Relaxed point defects in Ba8HfTi7O24 (I4mm)

Each is one defect in a periodic cell, named by the atoms that it adds and removes. Nearby atoms may have rearranged, and its site needn't be the most stable one. Unless it was free, the lattice is the bulk crystal's, which may come from another functional.

B in place of one Ti atom (BBa16Hf2O48Ti13, charge -1), loosely relaxed in r2SCAN:
80
Lattice="4.0022 -4.0022 8.2039 -4.0022 4.0022 8.2039 -8.0045 -8.0045 0" pbc="T T T"
Hf -4.023 -4.004 2.047
Ti -7.922 -7.942 2.05
O -0.005 -0.047 3.943
Ba -6 -9.981 4.086
Ba -9.92 -5.951 4.146
O -4.07 -4.016 4.097
Ba -6.035 -2.023 4.121
Ba -1.989 -1.976 4.088
Ba -6.103 -5.939 4.172
O -6.029 -8.074 6.065
O -8.04 -6.236 6.058
O -4.061 -6.046 6.077
O -2.07 -4.039 6.078
O -0.05 -2.093 6.06
O -4.031 -2.043 6.096
O -2.061 -0.064 6.062
Ti -7.952 -7.994 6.174
Ti -3.975 -7.981 6.2
Ti 0.048 -3.951 6.206
O -6.201 -3.889 6.182
Ti -3.935 -3.932 6.171
O -7.908 -2.18 6.185
Ti -3.934 0.059 6.198
B -7.415 -3.399 6.684
O -7.889 -3.879 7.902
O -4.018 -8.018 8.03
Ba -9.925 -5.885 8.065
Ba -6.029 -5.928 8.121
O -4.021 -4.005 8.071
O -0.034 -4.022 8.062
Ba -9.982 -2.068 8.115
O -0.026 -0.063 8.085
O -3.986 0.013 8.066
Ba -2.023 -5.975 8.172
Ba -2.015 -2.017 8.19
Ba 2.032 -2.031 8.174
Ba -5.842 -1.917 8.308
O -4.017 -10.072 10.138
O -5.978 -8.024 10.107
O -2.052 -8.028 10.088
O -4.032 -6.002 10.127
O -8.026 -5.931 10.124
Hf -8.005 -7.995 10.218
Ti -4.006 -7.947 10.224
O -0.029 -5.961 10.177
O -10.028 -4.012 10.154
O -6.038 -4.011 10.215
O -2.062 -4.034 10.199
O 1.944 -4.024 10.196
O -8.012 -2.065 10.196
O -4 -2.07 10.231
O -0.036 -2.071 10.183
O -5.956 -0.004 10.197
O -2.071 -0.017 10.155
O -4.005 1.961 10.184
Ti -3.937 -3.995 10.324
Ti 0.071 -4.001 10.343
Ti -3.975 0.091 10.33
Ti -7.919 -3.988 10.381
O -4.003 -8.013 11.982
O -4.013 -4.07 12.225
O -8.006 -4.015 12.199
O -0.02 -4.018 12.2
O -4.012 -0.014 12.192
O -0.056 0 12.249
Ba -5.98 -2.013 12.323
Ba -2.002 -2.013 12.297
Ba -5.918 -6.084 12.378
Ti -7.988 -7.955 14.344
O -6.227 -8.043 14.274
O -8.07 -6.024 14.288
O -6.021 -4.07 14.278
O -2.056 -4.041 14.287
O -4.035 -2.087 14.286
O -0.062 -2.074 14.277
O -2.104 -0.054 14.281
Ti -3.935 -3.944 14.4
O -3.987 -4.022 16.287
O -0.054 -0.034 16.317
Ba -1.962 -1.962 16.392

B in place of one Ti atom (BBa16Hf2O48Ti13, charge +1), loosely relaxed in r2SCAN:
80
Lattice="4.0022 -4.0022 8.2039 -4.0022 4.0022 8.2039 -8.0045 -8.0045 0" pbc="T T T"
O -7.417 -7.274 2.006
Hf -3.98 -4.025 2.029
O 0.059 -1.624 2.153
O -1.837 -0.058 2.189
B -0.372 -0.334 2.596
Ba -9.961 -5.992 4.115
Ba -6.027 -6.022 4.106
O -4.015 -4.056 4.064
Ba 1.976 -1.985 4.081
O -0.182 -0.112 4.097
Ba -2 -2.105 4.193
Ba -5.949 -2.008 4.151
O -6.057 -8.036 6.043
Ti -7.963 -7.959 6.129
O -8.032 -6.057 6.086
O -4.033 -6.054 6.069
O -2.031 -4.077 6.112
O -6.069 -4.041 6.117
O -4.013 -2.077 6.115
O -0.012 -2.096 6.111
O -2.048 -0.051 6.147
Ti -3.94 -7.974 6.198
Ti -3.93 -3.999 6.186
Ti 0.113 -3.97 6.224
Ti -7.97 -3.936 6.227
Ti -3.912 0.048 6.238
O -3.991 -8.006 8.036
Ba -5.958 -6.012 8.113
O -8.058 -4.001 8.127
O -3.984 -4.036 8.102
O 0.102 -4.049 8.09
Ba -5.932 -2.007 8.133
O -4.006 0.019 8.116
O 0.007 -0.025 8.06
Ba -5.907 -10.062 8.17
Ba -1.947 -5.981 8.156
Ba -1.947 -2.043 8.157
Ba -5.858 2.077 8.23
Ba -2.088 2.082 8.184
O -5.912 -7.98 10.145
O -2.05 -8.021 10.147
O -8.086 -5.899 10.122
O -8.085 -2.106 10.124
O -2.068 0.028 10.14
O -4.1 -9.972 10.224
Hf -7.986 -8.003 10.171
O -3.958 -5.992 10.178
O 0.034 -5.961 10.187
O -5.939 -4.007 10.18
O -1.977 -4.016 10.196
O 0.062 -2.092 10.167
O -3.972 -2.012 10.183
O -5.925 -0.006 10.168
Ti -3.963 -7.892 10.339
Ti -7.725 -4 10.25
Ti -3.822 -4.039 10.301
Ti -3.978 -0.156 10.319
Ti 0.174 -4.031 10.378
O -8.051 -3.993 12.079
O -3.97 -7.955 12.179
O -3.96 -4.022 12.158
O 0.028 -4.043 12.198
O -4 -0.047 12.157
O 0.003 -0.006 12.182
Ba -5.959 -5.982 12.319
Ba -1.945 -2.029 12.32
Ba -5.968 -2.022 12.351
O -5.977 -8.007 14.222
Ti -7.934 -7.922 14.239
O -8.005 -5.986 14.199
O 0.007 -2.098 14.233
O -2.04 -0.027 14.192
O -4.012 -6.041 14.305
O -6.032 -4.021 14.252
O -2.03 -4.048 14.291
O -3.991 -2.074 14.278
Ti -3.907 -3.952 14.41
O -0.024 -0.019 15.991
Ba -6.069 -6.025 16.348
O -3.993 -4.019 16.283

B in place of one Ti atom (BBa16Hf2O48Ti13, charge +3), loosely relaxed in r2SCAN:
80
Lattice="4.0022 -4.0022 8.2039 -4.0022 4.0022 8.2039 -8.0045 -8.0045 0" pbc="T T T"
O -7.976 -7.919 0.098
O -7.542 -7.559 1.477
O -7.925 -6.207 1.817
Hf -3.993 -4.019 2.05
O -0.082 -1.888 2.142
O -1.867 -0.191 2.188
B -0.529 -0.585 2.583
O -0.071 -0.145 3.859
Ba -9.897 -6.043 4.039
Ba -6.016 -9.969 4.103
Ba -6.03 -6.016 4.08
O -4.022 -4.053 4.077
Ba -5.968 -2.001 4.149
Ba -1.962 -5.994 4.155
Ba -2.075 -2.114 4.267
O -6.073 -8.042 6.045
O -8.033 -6.087 6.052
O -4.032 -6.061 6.079
O -6.064 -4.055 6.102
O -2.028 -4.06 6.137
O -4.025 -2.062 6.129
O -0.012 -2.065 6.111
O -2.032 -0.029 6.093
Ti -7.96 -7.967 6.182
Ti -3.932 -7.935 6.201
Ti -3.938 -3.975 6.201
Ti -7.933 -3.943 6.223
Ti -3.925 0.087 6.239
Ti 0.113 -3.952 6.263
O -3.999 -7.992 8.053
Ba -5.947 -5.973 8.118
O -8.039 -4.018 8.101
O -3.988 -4.016 8.11
O 0.079 -4.019 8.101
O -3.987 0.043 8.082
O -0.004 -0.002 8.073
Ba -5.944 -10.016 8.154
Ba -10.039 -5.956 8.153
Ba -1.952 -5.954 8.164
Ba -5.919 -1.978 8.156
Ba -1.986 -2.009 8.181
Ba -5.926 2.043 8.223
O -5.915 -8.007 10.133
O -2.056 -8.017 10.124
O -8.073 -5.903 10.142
O -8.112 -2.122 10.131
Hf -7.975 -7.995 10.158
O -3.968 -5.974 10.187
O -0.001 -5.962 10.204
O -5.931 -3.992 10.198
O -1.96 -3.99 10.205
O 0.076 -2.073 10.189
O -3.958 -1.995 10.208
O -5.932 -0.047 10.197
O -2.052 0.039 10.186
Ti -3.955 -7.788 10.266
Ti -7.716 -3.992 10.276
Ti -3.84 -3.9 10.312
Ti 0.077 -4.037 10.391
Ti -3.995 0.009 10.389
O -3.987 -8.03 12.107
O -8.043 -4.007 12.106
O -3.952 -3.988 12.174
O 0.006 -4.005 12.215
O -3.98 -0.019 12.213
O -7.962 -7.99 12.256
Ba -5.914 -5.954 12.311
Ba -1.96 -1.995 12.327
Ti -7.906 -7.93 14.106
O -6.028 -8.023 14.276
O -7.998 -6.053 14.264
O -3.992 -6.059 14.273
O -6.033 -4.013 14.255
O -2.014 -4.01 14.287
O -3.977 -2.044 14.294
O 0.013 -1.995 14.324
O -1.97 -0.013 14.319
Ti -3.893 -3.919 14.395
Ba -5.965 -5.938 16.266
O -3.97 -4.004 16.274

B in place of one Ti atom (BBa16Hf2O48Ti13, atomic moments summing to 0.9 μB), loosely relaxed in r2SCAN:
80
Lattice="4.0022 -4.0022 8.2039 -4.0022 4.0022 8.2039 -8.0045 -8.0045 0" pbc="T T T"
Hf -3.999 -4.001 2.039
O -0.097 -1.8 2.109
O -1.799 -0.097 2.107
B -0.59 -0.593 2.609
O -0.12 -0.12 3.846
Ba -6.098 -6.102 4.025
Ba -1.991 -6.024 4.134
O -4.021 -4.012 4.078
Ba -6.021 -1.998 4.136
Ba 1.952 -1.953 4.071
Ba -1.943 1.944 4.063
Ba -2.104 -2.109 4.257
O -6.063 -8.004 6.039
O -8.014 -6.03 6.045
O -4.021 -5.974 6.08
O -6 -4.006 6.074
O -1.997 -4.02 6.119
O -0.021 -1.992 6.102
O -4.031 -1.941 6.123
O -2.014 0 6.097
Ti -3.977 -8.066 6.184
Ti -4.048 -4.094 6.168
Ti -8.018 -4.03 6.18
Ti 0.032 -4.021 6.232
Ti -3.983 -0.012 6.236
Ti 0.002 -0.036 6.231
O -4.014 -7.968 8.02
O -7.973 -4.009 8.014
Ba -5.985 -5.994 8.144
O -4 -3.992 8.075
O 0.053 -4.004 8.083
O -0.007 -0.002 8.07
O -4.007 0.063 8.085
Ba -5.878 -10.107 8.228
Ba -2.019 -5.985 8.156
Ba -10.093 -5.889 8.235
Ba -10.078 -2.089 8.215
Ba -5.98 -2.029 8.156
Ba -2.029 -2.041 8.173
Ba -5.934 2.063 8.196
O -3.978 -9.787 10.17
O -5.946 -7.935 10.16
O -2.032 -7.938 10.159
O -7.931 -5.946 10.161
O -3.965 -5.91 10.173
O 0.037 -5.933 10.174
O -9.784 -3.983 10.171
O -5.91 -3.964 10.174
O -1.938 -3.971 10.189
O 0.08 -2.067 10.155
O -7.941 -2.032 10.165
O -3.971 -1.937 10.19
O -5.934 0.038 10.169
Hf 0.001 -0.002 10.229
O -2.068 0.083 10.152
Ti -3.997 -8.012 10.336
Ti -4.052 -4.055 10.301
Ti -8.008 -4.001 10.344
Ti -0.077 -4.021 10.345
Ti -4.019 -0.079 10.346
O -3.981 -7.953 12.216
O -7.956 -3.976 12.223
O -3.986 -3.982 12.182
O 0 -4.006 12.185
O -4.015 0.004 12.186
O -0.009 0.009 12.221
Ba -5.982 -5.992 12.319
Ba -2.021 -2.022 12.324
O -5.97 -7.999 14.227
O -8.004 -5.944 14.235
O 0.004 -2.005 14.226
O -2.043 0.011 14.228
O -3.995 -5.969 14.294
O -5.994 -3.985 14.292
O -2.02 -3.978 14.294
O -4 -1.995 14.297
Ti 0.018 -0.056 14.278
Ti -3.985 -4.02 14.412
O -7.999 -7.989 16.054
O -3.999 -3.994 16.286

B in place of one Ti atom (BBa16Hf2O48Ti13, charge +2, atomic moments summing to 0.9 μB), loosely relaxed in r2SCAN:
80
Lattice="4.0022 -4.0022 8.2039 -4.0022 4.0022 8.2039 -8.0045 -8.0045 0" pbc="T T T"
O -7.48 -7.325 1.952
Hf -3.985 -4.021 2.03
O -0.001 -1.729 2.125
O -1.855 -0.117 2.178
B -0.472 -0.465 2.586
O -0.142 -0.14 3.999
Ba -6.016 -9.989 4.09
Ba -9.962 -6.002 4.116
Ba -5.991 -5.999 4.141
Ba -1.961 -6.012 4.15
O -4.017 -4.061 4.064
Ba -2.042 -2.121 4.225
Ba -5.955 -2.004 4.154
O -6.061 -8.041 6.048
O -8.027 -6.071 6.071
O -4.027 -6.066 6.088
O -2.031 -4.07 6.12
O -6.059 -4.05 6.111
O -4.017 -2.075 6.12
O -0.012 -2.082 6.11
O -2.034 -0.05 6.115
Ti -7.959 -7.964 6.175
Ti -3.931 -7.974 6.209
Ti -3.939 -3.988 6.2
Ti 0.106 -3.964 6.229
Ti -7.967 -3.944 6.231
Ti -3.916 0.06 6.233
Ba -5.929 -10.058 8.149
O -3.992 -8.025 8.067
Ba -5.959 -5.997 8.121
O -8.049 -4.007 8.115
O -3.983 -4.023 8.107
O 0.089 -4.038 8.087
Ba -5.926 -1.992 8.141
O -3.995 0.029 8.098
O 0.006 -0.019 8.064
Ba -1.942 -5.967 8.154
Ba -1.96 -2.022 8.167
Ba -5.879 2.072 8.212
Ba -2.071 2.068 8.179
O -5.9 -8.008 10.132
O -2.056 -8.036 10.13
O -8.073 -5.899 10.127
O -8.102 -2.114 10.125
O -4.071 -10.1 10.193
Hf -7.975 -8 10.196
O -3.96 -5.969 10.183
O 0.012 -5.963 10.19
O -5.931 -3.993 10.187
O -1.972 -3.997 10.198
O 0.071 -2.09 10.172
O -3.966 -1.988 10.189
O -5.931 -0.014 10.169
O -2.06 0.037 10.151
Ti -3.955 -7.803 10.296
Ti -7.718 -3.998 10.266
Ti -3.83 -3.956 10.309
Ti -3.983 -0.083 10.336
Ti 0.124 -4.034 10.383
O -3.965 -8.007 12.127
O -8.047 -3.992 12.092
O -7.985 -8.002 12.203
O -3.955 -4.002 12.16
O 0.017 -4.037 12.201
O -4 -0.025 12.167
Ba -5.952 -5.977 12.323
Ba -1.949 -2.002 12.326
O -5.969 -8.011 14.221
O -8.001 -5.992 14.21
O 0.015 -2.078 14.245
O -2.028 -0.019 14.221
Ti -7.925 -7.922 14.264
O -4 -6.05 14.288
O -6.032 -4.022 14.261
O -2.023 -4.034 14.287
O -3.988 -2.063 14.279
Ti -3.898 -3.938 14.403
O -7.981 -7.997 16.046
Ba -6.013 -5.991 16.3
O -3.983 -4.016 16.276
